Relaxed point defects in Ba2Pd3In5 (Ibam)

Each is one defect in a periodic cell, named by the atoms that it adds and removes. Nearby atoms may have rearranged, and its site needn't be the most stable one. Unless it was free, the lattice is the bulk crystal's, which may come from another functional.

One interstitial H atom (Ba8HIn20Pd12), relaxed in r2SCAN with the lattice free:
41
Lattice="-5.53 7.0375 3.355 -5.4921 -7.0052 -3.3605 0.0086 -0.0219 13.4766" pbc="T T T"
Ba -2.634 -1.755 -0.001
In -9.628 -1.689 -0.014
Pd -6.916 -1.68 0.03
In -5.504 -3.258 1.715
In -5.511 0.005 1.688
In -5.545 3.254 1.675
Pd -6.999 1.647 3.328
Ba -8.445 -1.764 3.359
In -1.322 -1.695 3.359
Pd -4.046 -1.639 3.354
In -9.714 1.655 3.355
Ba -2.618 1.73 3.356
In -5.517 -3.222 5.009
In -5.535 0.009 5.004
In -5.532 3.225 5.006
Pd -5.544 7.007 4.966
In -4.243 -5.387 6.709
Ba -2.633 -1.776 6.703
In -9.608 -1.716 6.71
Pd -6.906 -1.637 6.72
Pd -4.111 1.646 6.7
Ba -8.398 1.725 6.717
In -1.408 1.663 6.736
In -5.506 -3.236 8.418
In -5.481 -0.002 8.406
In -5.562 3.186 8.444
Pd -5.539 7.002 8.471
Ba -8.394 -1.755 10.095
Pd -4.067 -1.654 10.086
In -1.349 -1.69 10.083
Pd -7.012 1.607 10.135
Ba -2.629 1.727 10.106
H -7.425 0.439 11.28
Pd -5.538 6.97 11.679
In -5.486 -3.255 11.78
In -5.418 -0.046 11.818
In -5.5 3.251 11.77
Pd -0.031 -0.051 11.853
Ba -8.403 1.739 13.45
Pd -4.105 1.652 13.476
In -1.393 1.675 13.472

One interstitial B atom (BBa16In40Pd24), relaxed in r2SCAN with the lattice free:
81
Lattice="11.0644 13.9219 0 0.0108 13.9131 6.8168 -0.0216 -27.8261 0" pbc="T T T"
In 4.091 -22.615 0.005
Pd 1.384 -22.518 0.005
Ba 2.905 -19.178 0.005
Pd 4.136 -15.568 0.004
Ba 8.471 -15.625 0.005
In 9.601 -12.134 0.036
In 1.455 -1.785 0.036
Pd 6.92 1.649 0.004
Ba 2.585 1.706 0.005
Ba 8.151 5.259 0.005
Pd 9.672 8.599 0.005
In 6.965 8.695 0.005
Pd -0.004 -13.921 1.422
Pd 5.528 -6.96 1.539
Pd 0.007 -0.008 1.574
Pd 5.539 6.953 1.567
In -0.015 -20.875 1.721
In 0.038 -17.702 1.716
In 5.559 -17.11 1.731
In 5.546 -13.929 1.697
In 5.52 -10.695 1.7
In 11 -10.118 1.746
In 0.007 -6.966 1.721
In 0.056 -3.802 1.746
In 5.536 -3.224 1.7
In 5.51 0.01 1.697
In 5.497 3.191 1.731
In 11.018 3.783 1.716
Ba 2.635 -15.643 3.402
B -0.004 -13.921 3.402
Pd 4.166 -12.304 3.402
In 1.501 -12.114 3.402
Ba 2.889 -8.703 3.402
In 6.804 -8.549 3.402
Pd 9.516 -8.521 3.402
Pd 1.54 -5.398 3.402
In 4.253 -5.37 3.402
Ba 8.167 -5.216 3.402
In 9.555 -1.806 3.402
Ba 2.649 -1.738 3.402
Pd 6.89 -1.615 3.402
In 1.289 1.61 3.402
Pd 4.017 1.605 3.402
Ba 8.421 1.724 3.402
Ba 2.888 5.208 3.402
In 6.826 5.348 3.402
Pd 9.553 5.354 3.402
Pd 1.525 8.552 3.402
In 4.252 8.559 3.402
Ba 8.19 8.699 3.402
Pd 7.06 12.302 3.402
In 9.789 12.297 3.402
Ba 8.429 15.645 3.402
In 0.007 -6.966 5.084
In 0.056 -3.802 5.059
In 5.536 -3.224 5.105
In 5.51 0.01 5.108
In 5.497 3.191 5.074
In 11.018 3.783 5.089
In 0.006 6.951 5.084
In 0.059 10.124 5.089
In 5.581 10.716 5.074
In 5.568 13.897 5.108
In 5.542 17.131 5.105
In 11.022 17.708 5.059
Pd 0.007 -0.008 5.231
Pd 5.539 6.953 5.238
Pd 5.528 -6.96 5.266
Pd -0.004 -13.921 5.383
In 1.455 -1.785 6.769
Pd 6.92 1.649 6.8
Ba 2.585 1.706 6.8
In 4.113 5.211 6.8
Pd 1.406 5.308 6.8
Ba 8.151 5.259 6.8
Ba 2.927 8.648 6.8
Pd 9.672 8.599 6.8
In 6.965 8.695 6.8
Ba 8.492 12.201 6.8
Pd 4.158 12.258 6.8
In 9.622 15.692 6.769

One interstitial Cl atom (Ba16ClIn40Pd24), relaxed in r2SCAN with the lattice free:
81
Lattice="0.0547 -14.083 6.7697 -11.026 14.1303 0.0145 0.0907 -28.1929 -0.0554" pbc="T T T"
In -1.331 -12.357 -0.027
Pd -1.43 -5.412 0.021
In -9.458 -1.762 0.019
In -6.762 5.399 0.03
Pd -10.894 -14.143 1.398
In -0.046 -24.329 1.596
Cl -8.179 -10.548 1.644
In -10.91 -7.001 1.614
In -10.951 -3.775 1.63
In -5.413 -3.223 1.644
Pd -10.96 -0.025 1.6
Pd -5.378 -21.074 1.688
In -5.386 -17.322 1.655
In -5.429 -14.095 1.672
In -5.269 -10.9 1.677
In 0.012 -3.809 1.684
In -5.449 0.035 1.665
In -5.466 3.239 1.681
In -10.964 3.858 1.658
In -10.978 7.061 1.674
Pd -5.444 -6.96 1.879
Pd -3.879 -29.813 3.25
In -1.169 -29.809 3.295
Ba -2.479 -26.423 3.32
Ba -7.973 -22.851 3.322
In -3.983 -22.87 3.3
Pd -9.557 -19.465 3.346
Ba -2.758 -19.417 3.332
In -6.877 -19.337 3.265
Ba -8.284 -15.862 3.337
In -1.272 -15.834 3.319
Pd -3.977 -15.727 3.348
In -9.667 1.698 3.308
Pd -1.28 -22.733 3.355
In -9.796 -12.661 3.426
Pd -6.965 -12.494 3.361
Ba -2.482 -12.373 3.385
In -4.076 -8.734 3.39
Pd -1.361 -8.71 3.372
Pd -9.554 -5.343 3.367
Ba -2.811 -5.305 3.381
In -6.837 -5.149 3.366
Ba -8.343 -1.726 3.358
Pd -6.923 1.658 3.353
Ba -8.013 -8.416 3.564
Pd -5.29 -20.942 4.717
In -5.33 -28.202 4.929
In -5.297 -31.384 4.977
In -5.4 -24.949 5.033
In -10.826 -24.316 5.038
In -10.905 -17.817 5.047
In -5.376 -17.364 5.006
In -5.41 -14.042 4.993
In -5.459 -10.865 5.013
In -10.887 -10.233 5.021
Pd -5.426 -6.93 5.03
In -10.874 -21.137 5.06
In 0.072 -21.109 5.11
In 0.041 -17.926 5.061
Pd -10.947 -0.057 5.078
Pd 0.03 -28.37 5.33
Ba -8.27 -26.763 6.49
In -6.493 -22.527 6.627
Ba -2.775 -36.939 6.656
Pd -1.281 -33.582 6.691
In -3.986 -33.478 6.721
Ba -2.499 -29.893 6.708
Pd -6.727 -29.838 6.687
Pd -3.98 -26.576 6.686
Ba -2.781 -22.887 6.721
Pd -9.324 -22.688 6.692
In -4.086 -19.498 6.746
Ba -7.997 -19.32 6.718
Ba -2.537 -15.813 6.715
Pd -6.725 -15.716 6.708
Pd -3.988 -12.405 6.721
In -1.272 -12.384 6.706
Ba -8.313 -12.33 6.729
In -9.533 -1.839 6.741
Pd -9.451 -8.646 6.754
Ba -8.03 -5.26 6.75

One interstitial Li atom (Ba16In40LiPd24), relaxed in r2SCAN with the lattice free:
81
Lattice="-11.0157 14.0406 0.0028 0.0501 -14.003 -6.7277 0.0353 -28.0547 0.0965" pbc="T T T"
Pd -3.932 -26.414 -6.658
In -1.22 -26.398 -6.664
In -4.17 -19.41 -6.688
Pd -1.442 -19.43 -6.678
Ba -2.579 -15.732 -6.673
Pd -6.94 -15.592 -6.682
In -1.205 -12.384 -6.696
In -6.735 -8.756 -6.685
Pd -9.477 -8.616 -6.692
Ba -2.775 -36.768 -6.628
Pd -1.364 -33.423 -6.621
Ba -2.546 -29.785 -6.638
Pd -9.425 -22.579 -6.609
In -6.7 -22.595 -6.619
Ba -8.071 -19.245 -6.624
Ba -8.059 -5.581 -6.481
In 0.039 -17.801 -5.065
In -5.506 -31.265 -5.007
In -5.44 -28.049 -5.002
In -5.394 -24.826 -5.005
In -10.888 -24.197 -4.968
In 0.007 -21.053 -4.986
In -5.499 -17.236 -4.999
In -5.405 -13.973 -5.036
In -5.386 -10.827 -5.042
In -10.948 -10.17 -5.017
Pd -5.446 -6.972 -4.958
In 0.065 -31.798 -4.94
In -10.909 -20.971 -4.905
Pd -10.962 -0.031 -4.887
Pd 0.045 -28.053 -4.842
Pd -5.449 -20.95 -4.779
Ba -8.349 -15.426 -3.529
In -4.05 -8.752 -3.365
Pd -1.353 -8.653 -3.357
Ba -8.385 -1.712 -3.369
Pd -6.856 1.666 -3.388
In -9.557 1.772 -3.391
Pd -4.091 -29.706 -3.265
Ba -2.534 -26.308 -3.274
Ba -8.017 -22.757 -3.252
In -4.05 -22.767 -3.293
Pd -1.351 -22.692 -3.259
Ba -2.868 -19.304 -3.312
In -1.368 -15.779 -3.296
Pd -4.077 -15.659 -3.315
Pd -6.844 -12.327 -3.312
Ba -2.544 -12.294 -3.326
In -9.568 -12.153 -3.319
Ba -8.037 -8.728 -3.283
Pd -9.578 -5.337 -3.319
Ba -2.896 -5.253 -3.343
In -6.844 -5.245 -3.263
In -1.38 -29.794 -3.238
Pd -9.547 -19.287 -3.167
In -6.858 -19.291 -3.174
Pd 0.033 -27.964 -1.786
Pd 0.022 -13.958 -1.798
Pd -5.466 -7.06 -1.785
In -5.499 0.012 -1.66
In -5.429 3.21 -1.669
In -10.966 3.802 -1.651
Pd -5.45 -21.1 -1.61
In -0.007 -17.84 -1.605
In -5.472 -17.225 -1.578
In -5.468 -14.011 -1.602
In -5.421 -10.78 -1.587
In -10.956 -6.986 -1.581
In -0.066 -3.777 -1.594
In -5.512 -3.184 -1.591
In -10.994 7.038 -1.645
Li -8.28 -17.46 -1.502
In -10.935 -10.191 -1.535
Pd -6.992 -15.651 0.028
In -9.708 -15.569 0.036
Ba -2.857 -8.755 0.042
In -9.739 -1.603 -0.017
Pd -3.97 1.609 -0.004
Ba -8.378 1.77 0.011
In -4.134 -19.373 0.079
Ba -8.339 -12.244 0.068

One interstitial F atom (Ba16FIn40Pd24), relaxed in r2SCAN with the lattice free:
81
Lattice="0.0464 -13.9305 6.7595 -10.965 -13.8909 0.0112 0.1494 -27.8926 -0.0628" pbc="T T T"
In -1.23 -26.194 -0.051
Pd -9.336 -36.354 0.02
Ba -7.989 -33.027 -0.013
Ba -2.786 -22.623 -0.026
In -6.731 -22.521 0.004
Pd -1.324 -19.279 -0.029
Ba -8.057 -19.142 0.017
Ba -2.549 -15.659 -0.02
Pd -6.831 -15.554 0.013
Pd -4.06 -12.314 0.017
In -1.348 -12.238 -0.014
In -6.536 -36.254 0.104
Pd 0.052 -14.012 1.517
Pd -10.808 -41.81 1.586
In -10.804 -37.999 1.629
In -5.302 -27.921 1.611
In -5.386 -24.688 1.647
In -5.33 -31.143 1.659
In -10.902 -24.059 1.691
In -10.92 -20.874 1.669
In 0.092 -20.904 1.664
Pd -5.439 -20.78 1.713
In 0.069 -17.643 1.656
In -5.41 -17.158 1.695
In -5.448 -13.925 1.734
In -5.461 -10.687 1.689
In 0.005 -3.739 1.676
Pd -5.242 -34.596 1.922
Pd -6.836 -26.385 3.231
Ba -8.179 -43.524 3.327
Pd -6.758 -40.164 3.332
In -9.479 -40.127 3.321
In -3.926 -36.523 3.336
Pd -1.221 -36.476 3.323
Ba -2.693 -33.109 3.336
Ba -8.254 -29.578 3.349
Pd -3.902 -29.53 3.338
In -9.621 -26.251 3.32
Ba -2.444 -26.168 3.298
Pd -1.326 -22.574 3.324
In -4.043 -22.534 3.303
Ba -7.956 -36.538 3.371
Pd -9.516 -33.149 3.375
In -6.832 -33.06 3.445
In -1.182 -29.536 3.35
Ba -8.014 -22.593 3.421
Pd -9.57 -19.219 3.392
In -6.873 -19.143 3.399
Ba -2.786 -19.149 3.359
Pd -3.984 -15.566 3.393
In -1.263 -15.544 3.381
Ba -2.572 -12.164 3.391
In -5.216 -24.744 4.93
Pd -5.438 -20.87 4.93
In -5.27 -45.047 5.018
In -5.297 -41.811 4.997
In -5.341 -38.56 5.015
In -10.853 -38.031 5.046
In 0.177 -38.03 5.047
Pd -5.35 -34.826 4.988
In 0.145 -31.629 5.034
In -5.364 -27.898 5.026
In -10.789 -48.742 5.061
Pd -10.831 -41.731 5.105
In -5.361 -31.061 5.056
In 0.072 -20.93 5.051
In 0.07 -17.672 5.067
Pd -10.894 -27.814 5.175
F -7.398 -24.27 5.224
Ba -2.404 -43.553 6.698
In -9.403 -43.468 6.689
Pd -6.695 -43.462 6.707
Pd -3.894 -40.161 6.69
Ba -8.217 -40.039 6.718
Pd -9.413 -36.437 6.739
In -3.995 -33.146 6.71
Ba -8.268 -26.101 6.747
Ba -2.811 -22.638 6.739
In -4.076 -19.26 6.737
Pd -1.356 -19.282 6.74
In -9.486 -29.526 6.76

One interstitial O atom (Ba16In40OPd24), relaxed in r2SCAN with the lattice free:
81
Lattice="11.0379 13.8754 -0.0033 -0.0172 13.8855 6.775 0.0586 -27.7922 0.0412" pbc="T T T"
Ba 8.502 -15.667 0.036
Pd 4.203 -15.602 0.03
Ba 8.157 -8.692 0.047
Pd 9.699 -5.308 0.042
Pd 4.158 -1.68 0.044
Ba 8.482 -1.744 0.035
Pd 6.939 1.627 0.048
Ba 2.627 1.701 0.04
In 9.643 1.698 0.014
In 7.005 8.666 0.022
Pd 1.451 -22.519 0.078
Ba 2.98 -19.131 0.057
In 1.499 -15.595 0.054
Ba 2.695 -12.082 0.121
In 1.446 -1.74 0.065
O 3.708 -10.181 1.411
Pd 5.516 -6.933 1.54
Pd 0.036 -13.886 1.586
Pd 0.008 0.036 1.592
Pd 5.55 6.935 1.568
In 5.588 -13.961 1.742
In 11.082 -6.968 1.742
In 5.584 -3.263 1.738
In 5.514 3.207 1.749
In 0.101 -17.633 1.763
In 5.636 -17.134 1.777
In 11.045 -10.226 1.765
In 0.056 -3.761 1.77
In 5.55 -0.03 1.752
In 10.961 3.725 1.768
In 11.042 6.957 1.769
In 5.669 -10.821 1.894
Ba 2.857 5.192 3.346
Ba 2.93 -8.808 3.357
Pd 9.574 -8.588 3.403
In 6.833 -8.512 3.431
In 4.214 -5.4 3.396
Ba 8.202 -5.214 3.398
Ba 2.691 -1.781 3.436
Pd 7.038 -1.657 3.41
In 9.768 -1.609 3.405
In 1.349 1.567 3.438
Pd 4.068 1.587 3.417
Ba 8.4 1.717 3.426
In 6.893 5.337 3.363
In 4.258 8.505 3.431
Pd 1.523 8.564 3.367
Ba 8.184 8.667 3.428
Pd 7.043 12.261 3.393
In 9.763 12.266 3.395
Ba 8.396 15.579 3.396
Ba 2.724 -15.671 3.455
Pd 4.064 -12.467 3.547
In 1.289 -12.375 3.495
Pd 1.508 -5.347 3.457
Pd 9.595 5.343 3.459
In 5.508 3.252 5.043
In 0.031 10.174 5.029
In 10.984 17.589 5.017
In 10.994 20.868 4.983
In 0.061 -6.962 5.142
In 0.059 -3.738 5.107
In 5.602 -3.277 5.08
In 5.54 -0.042 5.094
In 11.042 3.709 5.112
In 5.581 10.683 5.075
In 5.578 13.829 5.13
In 5.49 17.032 5.088
Pd 0.022 -0.029 5.237
Pd 5.565 6.846 5.248
Pd 5.556 -6.902 5.264
Pd 11.056 -0.11 5.314
In 3.916 5.292 6.727
Pd 1.201 5.362 6.736
Ba 8.135 19.109 6.741
In 4.158 -8.691 6.793
Pd 6.886 1.637 6.764
In 9.612 1.665 6.798
In 6.976 8.647 6.761
Ba 2.888 8.695 6.773
Pd 9.689 22.477 6.771

One interstitial He atom (Ba16HeIn40Pd24), relaxed in r2SCAN with the lattice free:
81
Lattice="-0.0665 -13.9282 6.7619 -10.9837 13.8697 -0.013 -0.1598 -27.8641 -0.0153" pbc="T T T"
In -4.201 -19.202 0.01
Ba -2.73 -15.7 -0.014
Pd -7.091 -15.615 -0.021
Ba -8.197 -5.27 -0.019
In -9.758 -1.668 -0.001
Pd -7.03 -1.656 -0.009
In -1.336 1.643 -0.002
Ba -8.118 8.649 -0.008
Pd -5.579 -7.005 1.518
Pd -5.642 -20.92 1.6
Pd -0.167 -27.878 1.738
In -0.175 -24.106 1.681
In -0.117 -20.898 1.696
In -5.636 -17.181 1.674
In -5.626 -13.978 1.659
In -5.677 -10.787 1.651
He -2.82 -10.467 1.676
In -11.065 -3.827 1.672
In -5.568 -3.236 1.667
In -5.533 -0.032 1.657
In -5.474 3.175 1.673
In -10.952 3.724 1.692
In -11.006 6.917 1.684
In -10.997 10.12 1.67
Pd -11.054 -0.052 1.828
In -1.613 -29.596 3.326
Pd -9.701 -19.31 3.349
Pd -9.603 -5.405 3.349
In -6.876 -5.391 3.345
Pd -4.306 -29.537 3.356
Ba -2.779 -26.15 3.379
Ba -8.248 -22.664 3.361
In -4.312 -22.575 3.357
Pd -1.59 -22.522 3.383
In -6.976 -19.28 3.366
Ba -3.003 -19.185 3.374
Ba -8.515 -15.711 3.351
In -1.483 -15.674 3.377
Pd -4.194 -15.597 3.367
Pd -7.05 -12.359 3.375
In -9.757 -12.283 3.355
Ba -2.702 -12.305 3.401
Ba -8.228 -8.753 3.364
In -4.308 -8.543 3.401
Pd -1.507 -8.531 3.391
Ba -2.921 -5.233 3.368
Ba -8.436 -1.792 3.359
In -9.613 1.648 3.38
Pd -6.91 1.612 3.381
Pd -11.124 -14.075 4.875
In -0.235 -38.035 5.015
In -11.149 -20.934 5.031
In -11.14 -17.714 5.035
Pd -0.074 -13.933 4.99
In -5.57 -10.766 5.027
In -11.088 -7.017 5.026
In -11.054 -3.829 5.043
In -5.721 -31.137 5.053
In -5.71 -27.919 5.058
In -5.639 -24.689 5.088
In -0.146 -24.092 5.089
Pd -5.641 -20.928 5.128
In -5.644 -17.161 5.06
In -5.611 -13.972 5.077
Pd -5.575 -6.921 5.224
Ba -3.096 -36.575 6.721
Pd -1.573 -33.186 6.743
Pd -4.206 -26.33 6.725
In -1.405 -26.321 6.712
Ba -8.609 -26.191 6.731
Pd -9.788 -22.601 6.724
In -7.083 -22.637 6.728
Ba -3.012 -22.554 6.716
Pd -1.521 -19.262 6.75
In -4.231 -19.186 6.737
Ba -2.712 -15.675 6.74
Pd -4.126 -12.336 6.732
Ba -8.473 -12.237 6.739
In -6.945 -8.708 6.749
Pd -9.651 -8.63 6.728
In -9.722 -1.713 6.738

One interstitial N atom (Ba16In40NPd24), relaxed in r2SCAN with the lattice free:
81
Lattice="10.958 13.8767 0 -0.0712 13.9305 6.8124 0.1424 -27.8609 0" pbc="T T T"
In 0.202 -24.063 1.629
In 5.609 -10.783 1.626
In 5.47 -3.234 1.65
In 10.917 10.118 1.635
In 5.569 -17.252 1.652
In 5.609 -14.031 1.657
In 0.091 -10.144 1.704
In 11.049 -7.021 1.688
In 10.971 -3.793 1.668
In 5.514 -0.11 1.719
In 5.702 2.97 1.727
In 10.959 6.868 1.696
Pd 0.078 -13.916 1.848
Pd 5.502 -6.972 1.791
Pd 0.005 0.003 1.883
Pd 5.517 7.118 2.045
Pd 4.207 -12.374 3.332
In 3.997 -5.189 3.328
Ba 2.957 5.214 3.348
Ba 8.381 15.61 3.34
Pd 1.393 -19.23 3.418
Ba 2.659 -15.657 3.393
In 1.508 -12.17 3.415
In 6.948 -8.741 3.386
Pd 9.659 -8.699 3.358
Pd 1.322 -5.3 3.383
Ba 8.132 -5.297 3.39
Pd 6.903 -1.755 3.428
In 9.598 -1.79 3.401
Ba 2.588 -1.726 3.407
In 1.437 1.76 3.385
In 6.877 5.19 3.414
Pd 9.588 5.231 3.442
Ba 8.061 8.634 3.41
In 9.527 12.141 3.399
Pd 6.832 12.175 3.372
Ba 3.029 -8.717 3.453
Pd 4.135 1.556 3.468
Ba 8.452 1.68 3.461
In 3.926 8.742 3.473
Pd 5.588 -6.812 4.755
Pd 0.076 -13.928 4.917
Pd 0.006 0.015 4.952
Pd 5.431 6.959 5.01
In 5.497 -3.321 5.149
In 5.538 -0.101 5.143
In 0.02 3.786 5.097
In 10.978 6.909 5.112
In 10.9 10.138 5.133
In 5.443 13.82 5.081
In 5.631 16.901 5.074
In 10.888 20.798 5.105
In 0.13 -10.132 5.171
In 5.538 3.148 5.174
In 5.399 10.696 5.151
In 10.846 24.049 5.166
Pd 1.586 -8.467 6.806
In 4.335 -8.159 6.806
Ba 2.82 -5.109 6.806
Ba 8.411 -1.817 6.806
Pd 4.024 -1.69 6.806
In 1.289 -1.576 6.806
Pd 7.033 1.518 6.806
In 9.787 1.53 6.806
Ba 2.623 1.74 6.806
Ba 8.102 5.181 6.806
In 4.149 5.321 6.806
Pd 1.444 5.354 6.806
Pd 9.495 8.502 6.806
In 6.774 8.566 6.806
Ba 2.788 8.669 6.806
Ba 8.329 12.154 6.806
Pd 3.913 12.299 6.806
In 1.208 12.406 6.806
Pd 7.032 15.287 6.806
In 9.723 15.511 6.806
Ba 2.692 15.785 6.806
N 4.568 17.611 6.806
Ba 7.986 19.021 6.806
In 6.715 22.373 6.806
Pd 9.429 22.389 6.806

One interstitial Zn atom (Ba16In40Pd24Zn), relaxed in r2SCAN with the lattice free:
81
Lattice="-0.0581 -13.7403 6.65 -11.359 -13.8121 -0.0502 -0.0887 -27.5534 -0.1421" pbc="T T T"
Pd -9.942 -36.166 -0.148
Ba -8.618 -32.697 -0.066
Pd -6.988 -29.269 -0.102
In -9.713 -29.117 -0.104
In -1.57 -26.074 -0.132
In -9.792 -15.326 -0.056
In -7.212 -22.147 -0.012
Ba -8.741 -18.847 -0.019
Pd -7.039 -15.442 0.002
Ba -2.893 -15.385 -0.045
Ba -8.608 -11.998 -0.021
In -4.034 -5.325 0.09
In -3.686 -18.809 0.186
Pd -5.755 -34.394 1.463
In -0.179 -30.915 1.544
Pd -0.15 -27.697 1.546
In -5.767 -27.468 1.55
In -5.784 -24.281 1.531
In -0.204 -23.927 1.496
In -5.748 -31.036 1.625
In -11.369 -30.905 1.605
In -0.079 -20.683 1.598
Pd -5.733 -20.271 1.578
In -5.704 -17.245 1.639
Pd -0.048 -13.962 1.621
In -5.689 -13.698 1.618
In -5.675 -10.53 1.564
In -0.035 -10.15 1.58
In -0.038 -6.89 1.629
In -4.04 -36.126 2.806
Pd -10.224 -46.48 3.143
Ba -8.564 -43.053 3.136
Pd -7.333 -39.64 3.117
Ba -8.716 -36.349 3.052
In -10.132 -39.853 3.178
Pd -10.096 -32.735 3.217
In -1.825 -29.075 3.181
In -10.031 -26.067 3.229
Pd -7.281 -25.873 3.233
Ba -2.889 -25.711 3.211
Pd -1.629 -22.295 3.203
In -4.43 -22.08 3.157
Ba -2.756 -12.018 3.245
In -7.332 -32.987 3.305
Ba -2.922 -32.71 3.305
Ba -8.494 -29.317 3.269
Pd -4.525 -29.198 3.253
Ba -8.524 -22.468 3.256
In -7.42 -19.089 3.329
Pd -4.454 -15.444 3.331
In -1.713 -15.323 3.321
Pd -1.341 -8.552 3.33
Ba -2.809 -18.877 3.451
Pd -6.157 -35.393 4.153
In -5.797 -38.047 4.748
In -11.424 -48.259 4.829
In -5.831 -44.808 4.848
In -11.426 -44.624 4.791
In -5.843 -41.232 4.827
In -0.136 -37.73 4.903
In -11.42 -34.478 4.855
In -11.403 -30.94 4.891
Pd -0.105 -27.788 4.871
In -5.8 -27.458 4.941
In -5.762 -24.278 4.87
In -0.103 -23.88 4.87
In -5.725 -30.888 5.012
Pd -5.714 -20.427 4.99
Pd -0.104 -13.849 4.959
Zn -5.816 -33.579 5.696
In -7.231 -49.721 6.41
Ba -2.962 -22.429 6.384
Ba -3.089 -43.057 6.494
Pd -4.367 -39.591 6.48
Ba -8.715 -39.496 6.509
Pd -10.004 -36.093 6.543
Ba -3.136 -36.118 6.451
Pd -1.144 -32.602 6.549
In -1.413 -26.008 6.52
Pd -4.213 -25.853 6.538
Pd -1.354 -18.894 6.61
